Relaxed structures from a DFT study of Al(iPr-amd)(C2H5)2 adsorbed on Al/Co-terminated CoAl(110)

They can include metastable forms and reference structures, such as a clean host or a free molecule. Learned potentials proposed many of the starting structures, and made any amorphous part.

A slab (Al57C12Co56H27N2), relaxed in rev-vdW-DF2 with the first 56 atoms held:
154
Lattice="13.9062 0 0 -4.6354 11.472 0 0 0 27.5" pbc="T T F"
Al 0 0 6
Al 6.953 0 6
Co 4.635 0.819 6
Co 11.589 0.819 6
Al 2.318 1.639 6
Al 9.271 1.639 6
Co 0 2.458 6
Co 6.953 2.458 6
Al 4.635 3.278 6
Al 11.589 3.278 6
Co 2.318 4.097 6
Co 9.271 4.097 6
Al 0 4.917 6
Al 6.953 4.917 6
Co -2.318 5.736 6
Co 4.635 5.736 6
Al 2.318 6.555 6
Al 9.271 6.555 6
Co 0 7.375 6
Co 6.953 7.375 6
Al -2.318 8.194 6
Al 4.635 8.194 6
Co 2.318 9.014 6
Co 9.271 9.014 6
Al 0 9.833 6
Al 6.953 9.833 6
Co -2.318 10.653 6
Co 4.635 10.653 6
Al 3.477 0 8.007
Al 10.43 0 8.007
Co 1.159 0.819 8.007
Co 8.112 0.819 8.007
Al 5.794 1.639 8.007
Al 12.747 1.639 8.007
Co 3.477 2.458 8.007
Co 10.43 2.458 8.007
Al 1.159 3.278 8.007
Al 8.112 3.278 8.007
Co -1.159 4.097 8.007
Co 5.794 4.097 8.007
Al 3.477 4.917 8.007
Al 10.43 4.917 8.007
Co 1.159 5.736 8.007
Co 8.112 5.736 8.007
Al -1.159 6.555 8.007
Al 5.794 6.555 8.007
Co 3.477 7.375 8.007
Co 10.43 7.375 8.007
Al 1.159 8.194 8.007
Al 8.112 8.194 8.007
Co -1.159 9.014 8.007
Co 5.794 9.014 8.007
Al -3.477 9.833 8.007
Al 3.477 9.833 8.007
Co 1.159 10.653 8.007
Co 8.112 10.653 8.007
Co 4.641 0.819 9.993
Co 11.588 0.826 9.989
Al 2.322 1.632 10.005
Al 9.264 1.627 9.998
Co -0.011 2.485 10.016
Co 6.955 2.453 9.984
Al 4.639 3.269 10.009
Al 11.606 3.295 10.038
Co 2.294 4.112 10.004
Co 9.294 4.097 10.013
Al 6.957 4.911 9.999
Co 4.626 5.74 9.997
Co 11.59 5.723 10.028
Al 2.309 6.544 10.042
Al 9.268 6.561 10.011
Co 0.012 7.359 9.993
Co 6.952 7.373 9.985
Al -2.321 8.204 9.994
Al 4.638 8.188 10.024
Co 2.33 8.998 9.991
Co 9.266 9.015 9.986
Al -0.002 9.845 10.007
Al 6.955 9.831 10.006
Co 4.637 10.643 9.983
Co -2.319 10.655 9.99
Al 2.318 11.469 10.005
Al 9.271 11.467 10.014
Al -0.006 4.921 10.104
Co 1.181 0.799 11.93
Co 8.103 0.805 11.928
Co 3.483 2.425 11.928
Co 10.449 2.393 11.899
Co 5.812 4.091 11.929
Co 8.111 5.715 11.928
Co 10.447 7.398 11.912
Co -1.176 9.025 11.921
Co 5.819 9.007 11.932
Co 8.109 10.622 11.941
Co 1.174 10.667 11.938
Al 3.515 4.839 12.048
Al -1.153 6.605 12.035
Co 3.472 7.352 11.99
Al 1.12 8.261 12.025
Al 5.798 1.64 12.141
Al 12.788 1.575 12.082
Al 1.187 3.235 12.068
Al 8.105 3.263 12.06
Al 5.827 6.536 12.076
Al 8.128 8.173 12.123
Al -3.482 9.835 12.133
Al 3.482 9.842 12.089
Al 5.796 11.438 12.102
Al -1.145 11.458 12.142
Co -1.186 4.06 12.204
Al 10.399 4.964 12.179
Co 1.236 5.782 12.216
H 10.542 2.447 13.679
H 3.648 7.621 13.721
N 11.349 4.397 13.902
C 1.679 6.55 14.135
Al 0.203 4.775 14.163
H 1.102 7.478 14.288
C 3.143 6.881 14.437
C 10.758 3.152 14.542
H 3.783 5.997 14.543
H 8.672 3.848 14.716
H 9.384 5.828 14.806
H 12.688 2.196 14.865
C 11.499 5.43 14.852
H 0.947 2.473 15.018
H 3.175 3.672 14.953
H -1.73 8.45 14.968
H 1.408 5.983 15.068
N -1.201 5.803 15.194
C 9.425 3.278 15.28
H 10.385 7.204 15.276
H 9.029 2.26 15.416
C 11.764 2.418 15.415
C 10.265 6.115 15.386
H 3.234 7.471 15.373
H -0.015 8.518 15.395
C 1.049 3.482 15.459
H 11.333 1.464 15.754
C 2.521 3.69 15.841
C -1.011 8.259 15.779
H 12.02 3.013 16.306
H 9.54 3.726 16.278
C -1.079 6.816 16.289
H 0.429 3.462 16.374
H 2.691 4.649 16.36
H 2.884 2.895 16.514
H 10.085 5.899 16.451
H -1.232 8.947 16.609
H 1.055 6.692 16.817
H -1.997 6.726 16.886
C 0.066 6.486 17.248
H 0.035 5.436 17.57
H -0.037 7.121 18.14

A slab (Al57C12Co56H27N2), relaxed in rev-vdW-DF2 with the first 56 atoms held:
154
Lattice="13.9062 0 0 -4.6354 11.472 0 0 0 27.5" pbc="T T F"
Al 0 0 6
Al 6.953 0 6
Co 4.635 0.819 6
Co 11.589 0.819 6
Al 2.318 1.639 6
Al 9.271 1.639 6
Co 0 2.458 6
Co 6.953 2.458 6
Al 4.635 3.278 6
Al 11.589 3.278 6
Co 2.318 4.097 6
Co 9.271 4.097 6
Al 0 4.917 6
Al 6.953 4.917 6
Co -2.318 5.736 6
Co 4.635 5.736 6
Al 2.318 6.555 6
Al 9.271 6.555 6
Co 0 7.375 6
Co 6.953 7.375 6
Al -2.318 8.194 6
Al 4.635 8.194 6
Co 2.318 9.014 6
Co 9.271 9.014 6
Al 0 9.833 6
Al 6.953 9.833 6
Co -2.318 10.653 6
Co 4.635 10.653 6
Al 3.477 0 8.007
Al 10.43 0 8.007
Co 1.159 0.819 8.007
Co 8.112 0.819 8.007
Al 5.794 1.639 8.007
Al 12.747 1.639 8.007
Co 3.477 2.458 8.007
Co 10.43 2.458 8.007
Al 1.159 3.278 8.007
Al 8.112 3.278 8.007
Co -1.159 4.097 8.007
Co 5.794 4.097 8.007
Al 3.477 4.917 8.007
Al 10.43 4.917 8.007
Co 1.159 5.736 8.007
Co 8.112 5.736 8.007
Al -1.159 6.555 8.007
Al 5.794 6.555 8.007
Co 3.477 7.375 8.007
Co 10.43 7.375 8.007
Al 1.159 8.194 8.007
Al 8.112 8.194 8.007
Co -1.159 9.014 8.007
Co 5.794 9.014 8.007
Al -3.477 9.833 8.007
Al 3.477 9.833 8.007
Co 1.159 10.653 8.007
Co 8.112 10.653 8.007
Al 0.009 0.003 10.003
Al 6.962 0.008 10.046
Co 4.641 0.819 9.995
Co 11.586 0.83 10.002
Al 2.314 1.636 10.01
Al 9.27 1.635 10.035
Co 6.965 2.441 10.024
Co -0.007 2.462 9.988
Al 4.623 3.277 10.01
Al 11.571 3.264 10.033
Co 2.305 4.093 9.999
Co 9.271 4.087 10.005
Al 0 4.917 10.01
Al 6.944 4.932 10.007
Co 4.628 5.737 9.992
Co 11.59 5.728 9.986
Al 2.313 6.554 10.018
Al 9.275 6.564 10.002
Co 0.002 7.374 9.997
Co 6.955 7.379 9.992
Al -2.312 8.193 10.015
Al 4.637 8.184 10.004
Co 2.317 9.017 9.988
Co 9.277 9.019 9.99
Al 0.005 9.835 10.017
Al 6.964 9.826 10.01
Co -2.306 10.649 9.989
Co 4.626 10.666 10.005
Co 1.163 0.813 11.926
Co 3.435 2.465 11.943
Co 5.763 4.111 11.924
Co 1.146 5.729 11.945
Co 8.134 5.77 11.925
Co 3.485 7.362 11.941
Co 10.424 7.383 11.93
Co -1.14 9.01 11.945
Co 5.789 8.988 11.929
Co 1.157 10.658 11.949
Co 8.155 10.656 11.929
Al 8.048 3.382 12.048
Co -1.178 4.096 11.95
Al 3.488 9.781 12.046
Al 5.866 11.39 12.033
Al 3.469 0.001 12.136
Al 5.736 1.672 12.096
Al 12.772 1.654 12.127
Co 10.379 2.386 12.052
Al 3.462 4.915 12.105
Al 10.439 4.932 12.096
Al -1.173 6.544 12.124
Al 5.805 6.548 12.136
Al 1.165 8.186 12.132
Al 8.113 8.211 12.135
Al -3.451 9.829 12.12
Co 8.134 0.885 12.178
Al 1.115 3.266 12.163
H 7.807 0.135 13.645
C 8.973 2.142 13.678
H 10.096 2.27 13.868
H 8.502 3.037 14.141
C 8.431 0.9 14.339
Al -1.232 3.863 14.32
H 1.64 5.317 14.584
H 9.203 0.251 14.774
H 11.544 0.741 14.769
H 9.209 11.137 14.808
H 3.126 3.256 14.875
H 10.427 5.028 14.973
H 7.653 1.127 15.083
N 0.49 3.772 15.224
H -2.103 6.083 15.156
N 12.923 2.144 15.289
C 11.457 5.054 15.382
C 1.594 4.685 15.501
H 3.752 4.8 15.493
H 7.863 10.221 15.512
C 12.237 0.894 15.619
C 2.974 4.034 15.64
C 8.492 11.115 15.642
C 0.167 2.606 15.806
H 1.745 1.296 16.444
H 0.338 6.164 16.496
H 3.137 3.588 16.631
H 9.045 10.997 16.584
C 1.286 5.633 16.665
H 10.633 1.811 16.783
H 2.088 6.381 16.764
C 11.372 1.003 16.881
C 0.965 1.936 16.888
C 11.417 4.834 16.9
H 10.833 0.058 17.051
H 10.881 3.91 17.159
H -1.479 4.747 17.331
H 10.91 5.66 17.428
H 0.327 1.311 17.52
H 1.457 2.683 17.52
H 1.21 5.086 17.619
H 11.982 1.21 17.774

A slab (Al57C12Co56H27N2), relaxed in rev-vdW-DF2 with the first 56 atoms held:
154
Lattice="13.9062 0 0 -4.6354 11.472 0 0 0 27.5" pbc="T T F"
Al 0 0 6
Al 6.953 0 6
Co 4.635 0.819 6
Co 11.589 0.819 6
Al 2.318 1.639 6
Al 9.271 1.639 6
Co 0 2.458 6
Co 6.953 2.458 6
Al 4.635 3.278 6
Al 11.589 3.278 6
Co 2.318 4.097 6
Co 9.271 4.097 6
Al 0 4.917 6
Al 6.953 4.917 6
Co -2.318 5.736 6
Co 4.635 5.736 6
Al 2.318 6.555 6
Al 9.271 6.555 6
Co 0 7.375 6
Co 6.953 7.375 6
Al -2.318 8.194 6
Al 4.635 8.194 6
Co 2.318 9.014 6
Co 9.271 9.014 6
Al 0 9.833 6
Al 6.953 9.833 6
Co -2.318 10.653 6
Co 4.635 10.653 6
Al 3.477 0 8.007
Al 10.43 0 8.007
Co 1.159 0.819 8.007
Co 8.112 0.819 8.007
Al 5.794 1.639 8.007
Al 12.747 1.639 8.007
Co 3.477 2.458 8.007
Co 10.43 2.458 8.007
Al 1.159 3.278 8.007
Al 8.112 3.278 8.007
Co -1.159 4.097 8.007
Co 5.794 4.097 8.007
Al 3.477 4.917 8.007
Al 10.43 4.917 8.007
Co 1.159 5.736 8.007
Co 8.112 5.736 8.007
Al -1.159 6.555 8.007
Al 5.794 6.555 8.007
Co 3.477 7.375 8.007
Co 10.43 7.375 8.007
Al 1.159 8.194 8.007
Al 8.112 8.194 8.007
Co -1.159 9.014 8.007
Co 5.794 9.014 8.007
Al -3.477 9.833 8.007
Al 3.477 9.833 8.007
Co 1.159 10.653 8.007
Co 8.112 10.653 8.007
Al 0.009 0.003 10.004
Al 6.962 0.008 10.046
Co 4.641 0.819 9.995
Co 11.586 0.83 10.002
Al 2.315 1.635 10.011
Al 9.27 1.635 10.035
Co 6.966 2.441 10.024
Co -0.007 2.462 9.989
Al 4.624 3.277 10.01
Al 11.571 3.265 10.034
Co 2.305 4.093 9.999
Co 9.272 4.087 10.006
Al 0 4.917 10.009
Al 6.945 4.932 10.007
Co -2.316 5.728 9.986
Co 4.629 5.737 9.991
Al 2.314 6.554 10.018
Al 9.275 6.563 10.002
Co 0.002 7.374 9.997
Co 6.955 7.379 9.992
Al -2.312 8.194 10.015
Al 4.637 8.184 10.004
Co 2.317 9.017 9.988
Co 9.277 9.019 9.991
Al 0.005 9.835 10.017
Al 6.964 9.826 10.011
Co -2.306 10.649 9.989
Co 4.626 10.665 10.005
Co 1.163 0.814 11.926
Co 3.436 2.465 11.943
Co 5.764 4.111 11.925
Co 1.146 5.729 11.944
Co 8.135 5.77 11.925
Co 3.485 7.362 11.941
Co 10.424 7.383 11.93
Co -1.14 9.01 11.945
Co 5.789 8.988 11.929
Co 1.158 10.658 11.949
Co 8.155 10.657 11.93
Al 8.049 3.382 12.049
Co -1.174 4.099 11.951
Al 3.488 9.781 12.046
Al 5.867 11.39 12.033
Al 3.469 0.001 12.136
Al 5.737 1.672 12.097
Al 12.772 1.656 12.129
Co 10.379 2.384 12.053
Al 3.463 4.915 12.104
Al 10.441 4.932 12.097
Al -1.173 6.545 12.125
Al 5.806 6.548 12.136
Al 1.165 8.186 12.132
Al 8.114 8.212 12.135
Al -3.45 9.829 12.121
Co 8.135 0.884 12.178
Al 1.117 3.265 12.165
H 7.811 0.135 13.645
C 8.982 2.139 13.678
H 10.107 2.265 13.863
H 8.514 3.035 14.143
C 8.441 0.898 14.338
Al -1.206 3.883 14.322
H 1.688 5.303 14.582
H 9.214 0.245 14.768
H 11.544 0.772 14.758
H 9.184 11.136 14.816
H 3.147 3.222 14.862
H 10.468 5.062 14.997
H 7.667 1.124 15.087
N 0.519 3.772 15.222
H -2.058 6.114 15.158
N 12.933 2.162 15.288
C 11.503 5.087 15.393
C 1.636 4.67 15.498
H 3.797 4.755 15.481
H 7.827 10.244 15.531
C 12.23 0.921 15.616
C 3.008 4 15.63
C 8.468 11.131 15.652
C 0.181 2.612 15.806
H 1.737 1.283 16.457
H 0.408 6.168 16.499
H 3.169 3.549 16.619
H 9.021 11.016 16.594
C 1.348 5.621 16.664
H 10.629 1.869 16.756
H 2.162 6.356 16.76
C 11.352 1.048 16.867
C 0.968 1.939 16.895
C 11.483 4.875 16.912
H 10.794 0.114 17.035
H 10.957 3.949 17.184
H -1.407 4.798 17.331
H 10.978 5.702 17.441
H 0.319 1.33 17.532
H 1.472 2.684 17.521
H 1.266 5.075 17.618
H 11.954 1.249 17.766

A slab (Al57C12Co56H27N2), relaxed in rev-vdW-DF2 with the first 56 atoms held:
154
Lattice="13.9062 0 0 -4.6354 11.472 0 0 0 27.5" pbc="T T F"
Al 0 0 6
Al 6.953 0 6
Co 4.635 0.819 6
Co 11.589 0.819 6
Al 2.318 1.639 6
Al 9.271 1.639 6
Co 0 2.458 6
Co 6.953 2.458 6
Al 4.635 3.278 6
Al 11.589 3.278 6
Co 2.318 4.097 6
Co 9.271 4.097 6
Al 0 4.917 6
Al 6.953 4.917 6
Co -2.318 5.736 6
Co 4.635 5.736 6
Al 2.318 6.555 6
Al 9.271 6.555 6
Co 0 7.375 6
Co 6.953 7.375 6
Al -2.318 8.194 6
Al 4.635 8.194 6
Co 2.318 9.014 6
Co 9.271 9.014 6
Al 0 9.833 6
Al 6.953 9.833 6
Co -2.318 10.653 6
Co 4.635 10.653 6
Al 3.477 0 8.007
Al 10.43 0 8.007
Co 1.159 0.819 8.007
Co 8.112 0.819 8.007
Al 5.794 1.639 8.007
Al 12.747 1.639 8.007
Co 3.477 2.458 8.007
Co 10.43 2.458 8.007
Al 1.159 3.278 8.007
Al 8.112 3.278 8.007
Co -1.159 4.097 8.007
Co 5.794 4.097 8.007
Al 3.477 4.917 8.007
Al 10.43 4.917 8.007
Co 1.159 5.736 8.007
Co 8.112 5.736 8.007
Al -1.159 6.555 8.007
Al 5.794 6.555 8.007
Co 3.477 7.375 8.007
Co 10.43 7.375 8.007
Al 1.159 8.194 8.007
Al 8.112 8.194 8.007
Co -1.159 9.014 8.007
Co 5.794 9.014 8.007
Al -3.477 9.833 8.007
Al 3.477 9.833 8.007
Co 1.159 10.653 8.007
Co 8.112 10.653 8.007
Al 0 0.001 10.016
Co 4.634 0.821 9.986
Co 11.59 0.822 9.995
Al 2.314 1.637 10.01
Al 9.274 1.636 10.015
Co -0.001 2.459 9.991
Co 6.944 2.465 10
Al 4.637 3.279 10.039
Al 11.591 3.279 10.013
Co 2.318 4.094 9.988
Co 9.272 4.104 9.99
Al -0.001 4.916 10.015
Al 6.952 4.917 10.035
Co -2.318 5.737 9.991
Co 4.641 5.726 10
Al 2.315 6.556 10.013
Al 9.275 6.559 10.02
Co 0 7.372 9.995
Co 6.958 7.374 9.993
Al -2.317 8.194 10.014
Al 4.634 8.198 10.015
Co 2.316 9.013 9.995
Co 9.271 9.015 9.992
Al 0 9.83 10.016
Al 6.954 9.836 10.016
Co -2.319 10.65 9.987
Co 4.636 10.653 9.997
Al 2.317 11.467 10.015
Co 1.161 0.82 11.939
Co 8.107 0.813 11.94
Co 3.452 2.441 11.941
Co 10.443 2.462 11.938
Co -1.159 4.095 11.939
Co 1.156 5.736 11.94
Co 3.469 7.371 11.935
Co 10.439 7.383 11.943
Co -1.162 9.007 11.94
Co 5.797 9.024 11.942
Co 1.157 10.646 11.945
Co 8.114 10.659 11.941
Co 5.809 4.1 12.036
Co 8.125 5.749 11.956
Al 10.432 0.006 12.133
Al 5.782 1.62 12.095
Al 12.754 1.639 12.138
Al 1.146 3.275 12.121
Al 8.142 3.256 12.06
Al 3.459 4.914 12.085
Al 10.446 4.921 12.119
Al -1.157 6.553 12.136
Al 5.781 6.587 12.078
Al 1.155 8.192 12.138
Al 8.119 8.21 12.124
Al -3.476 9.837 12.13
Al 3.476 9.825 12.13
Al -1.162 11.459 12.096
H 5.871 3.74 13.863
H 7.809 5.596 14.165
H 5.289 5.319 14.612
H 7.672 1.265 14.699
C 5.981 4.47 14.744
H 2.49 4.964 14.945
H 1.177 11.111 14.872
H 2.128 0.487 15.026
C 7.412 4.934 14.977
H -1.056 10.912 15.031
H 1.547 2.65 15.058
H 8.117 4.091 15.063
C 3.04 0.225 15.582
C 7.536 0.674 15.622
H 3.576 11.28 15.563
C 6.086 0.225 15.778
C 3.904 1.43 15.787
N 5.247 1.415 15.848
H 0.935 4.948 15.803
C 1.978 4.602 15.851
H 7.484 5.523 15.907
N 3.446 2.682 15.951
C 2.044 3.08 15.953
Al 5.248 3.316 16.222
H 7.842 1.293 16.483
H -1.896 11.278 16.555
H 2.457 5.065 16.73
H 1.947 9.909 16.909
C 1.301 10.795 17.009
H 0.269 10.444 17.142
C 1.296 2.597 17.201
H 0.242 2.91 17.156
H 1.317 1.503 17.298
H 1.6 11.339 17.918
H 1.748 3.03 18.107
H 6.86 3.816 18.134
C 5.757 3.858 18.052
H 5.506 4.926 18.195
H 5.371 1.948 19.064
C 5.12 3.016 19.169
H 4.021 3.085 19.151
H 5.448 3.328 20.174

A slab (Al57C12Co56H27N2), relaxed in rev-vdW-DF2 with the first 56 atoms held:
154
Lattice="13.9062 0 0 -4.6354 11.472 0 0 0 27.5" pbc="T T F"
Al 0 0 6
Al 6.953 0 6
Co 4.635 0.819 6
Co 11.589 0.819 6
Al 2.318 1.639 6
Al 9.271 1.639 6
Co 0 2.458 6
Co 6.953 2.458 6
Al 4.635 3.278 6
Al 11.589 3.278 6
Co 2.318 4.097 6
Co 9.271 4.097 6
Al 0 4.917 6
Al 6.953 4.917 6
Co -2.318 5.736 6
Co 4.635 5.736 6
Al 2.318 6.555 6
Al 9.271 6.555 6
Co 0 7.375 6
Co 6.953 7.375 6
Al -2.318 8.194 6
Al 4.635 8.194 6
Co 2.318 9.014 6
Co 9.271 9.014 6
Al 0 9.833 6
Al 6.953 9.833 6
Co -2.318 10.653 6
Co 4.635 10.653 6
Al 3.477 0 8.007
Al 10.43 0 8.007
Co 1.159 0.819 8.007
Co 8.112 0.819 8.007
Al 5.794 1.639 8.007
Al 12.747 1.639 8.007
Co 3.477 2.458 8.007
Co 10.43 2.458 8.007
Al 1.159 3.278 8.007
Al 8.112 3.278 8.007
Co -1.159 4.097 8.007
Co 5.794 4.097 8.007
Al 3.477 4.917 8.007
Al 10.43 4.917 8.007
Co 1.159 5.736 8.007
Co 8.112 5.736 8.007
Al -1.159 6.555 8.007
Al 5.794 6.555 8.007
Co 3.477 7.375 8.007
Co 10.43 7.375 8.007
Al 1.159 8.194 8.007
Al 8.112 8.194 8.007
Co -1.159 9.014 8.007
Co 5.794 9.014 8.007
Al -3.477 9.833 8.007
Al 3.477 9.833 8.007
Co 1.159 10.653 8.007
Co 8.112 10.653 8.007
Al 0.005 -0.001 10.012
Al 6.953 0 10.011
Co 4.636 0.818 9.992
Co 11.583 0.82 9.987
Al 2.32 1.645 10.005
Al 9.262 1.629 10.015
Co -0.01 2.483 10.006
Co 6.953 2.456 9.992
Al 4.633 3.275 10.017
Al 11.593 3.288 10.036
Co 2.31 4.1 9.985
Co 9.271 4.086 9.992
Al 6.952 4.913 10.007
Co -2.301 5.741 10.039
Co 4.638 5.735 9.994
Al 2.332 6.565 9.984
Al 9.268 6.557 10.017
Co -0.009 7.358 10.009
Co 6.953 7.37 9.992
Al -2.313 8.197 10.008
Al 4.64 8.192 10.022
Co 2.324 9.013 9.993
Co 9.272 9.012 9.991
Al 0.005 9.833 10.008
Al 6.953 9.828 10.007
Co 4.636 10.647 9.989
Co -2.314 10.661 9.982
Al -0.02 4.912 10.079
Co 1.19 0.844 11.932
Co 8.096 0.802 11.943
Co 3.463 2.442 11.937
Co 10.426 2.428 11.932
Co 5.804 4.099 11.934
Co 8.088 5.716 11.939
Co 1.248 5.768 11.924
Co 3.475 7.357 11.942
Co 10.459 7.385 11.938
Co -1.154 9.013 11.916
Co 5.81 9.01 11.939
Co 8.103 10.626 11.932
Co 1.173 10.653 11.937
Al 12.785 1.577 12.029
Al 10.381 4.943 12.045
Al 5.788 1.639 12.133
Al 1.154 3.319 12.123
Al 8.102 3.26 12.122
Co -1.234 4.037 12.148
Al 3.49 4.894 12.108
Al 5.792 6.553 12.135
Al 1.152 8.203 12.076
Al 8.118 8.175 12.11
Al 3.484 9.824 12.121
Al -3.476 9.868 12.077
Al -1.143 11.459 12.133
Al 5.785 11.45 12.11
Al -1.077 6.522 12.338
H 11.016 2.485 13.74
H 10.492 7.441 14.011
N 12.127 4.188 14.109
H -1.1 8.419 14.233
Al 1.199 6.041 14.324
N -0.983 6.372 14.384
H 3.122 7.645 14.432
H 3.149 3.364 14.519
H 13.194 1.735 14.69
C 11.407 2.992 14.672
C -1.506 5.196 14.915
H 1.737 8.576 14.947
C -1.464 7.677 14.986
C -2.985 7.765 14.991
H 9.601 4.157 15.073
C 2.235 7.6 15.108
H -3.308 8.803 15.164
C 12.315 1.951 15.319
H 0.779 3.603 15.275
H 11.754 1.012 15.443
H 9.467 2.416 15.383
C 10.137 3.284 15.48
C 2.917 3.865 15.479
C 1.487 4.42 15.493
H 3.681 4.65 15.612
H 10.457 7.131 15.761
H 12.683 2.259 16.308
H 3.087 3.11 16.266
C -0.898 8.131 16.336
C -1.644 5.117 16.416
H -0.966 9.229 16.383
H 10.319 3.444 16.55
H 1.251 4.76 16.522
H 0.157 7.864 16.45
C 2.744 7.488 16.553
H 3.362 6.588 16.691
H -1.581 4.09 16.777
H 11.314 5.547 16.767
H 3.362 8.355 16.843
H -0.828 5.681 16.875
H -1.464 7.733 17.189
H 1.926 7.42 17.29
